Relaxed crystal structures

CaYNi (Cmcm), relaxed in r2SCAN:
{"group": "Cmcm", "cell": {"a": 3.797, "b": 21.712, "c": 3.962}, "sites": [["Ca", "4c", 0, 0.1849, 0.25], ["Y", "4c", 0, 0.4327, 0.25], ["Ni", "4c", 0, 0.034, 0.25]]}

SrYNi (Cmcm), relaxed in r2SCAN:
{"group": "Cmcm", "cell": {"a": 3.849, "b": 23.364, "c": 4.069}, "sites": [["Sr", "4c", 0, 0.1781, 0.25], ["Y", "4c", 0, 0.4401, 0.25], ["Ni", "4c", 0, 0.0312, 0.25]]}

SrScNi (Cmcm), relaxed in r2SCAN:
{"group": "Cmcm", "cell": {"a": 3.584, "b": 22.249, "c": 4.068}, "sites": [["Sr", "4c", 0, 0.1732, 0.25], ["Sc", "4c", 0, 0.4468, 0.25], ["Ni", "4c", 0, 0.0346, 0.25]]}

CaScNi (Cmcm), relaxed in r2SCAN:
{"group": "Cmcm", "cell": {"a": 3.501, "b": 20.84, "c": 3.982}, "sites": [["Ca", "4c", 0, 0.1788, 0.25], ["Sc", "4c", 0, 0.4404, 0.25], ["Ni", "4c", 0, 0.0376, 0.25]]}

BaYNi (Cmcm), relaxed in r2SCAN:
{"group": "Cmcm", "cell": {"a": 3.853, "b": 23.547, "c": 4.267}, "sites": [["Ba", "4c", 0, 0.1736, 0.25], ["Y", "4c", 0, 0.4451, 0.25], ["Ni", "4c", 0, 0.032, 0.25]]}
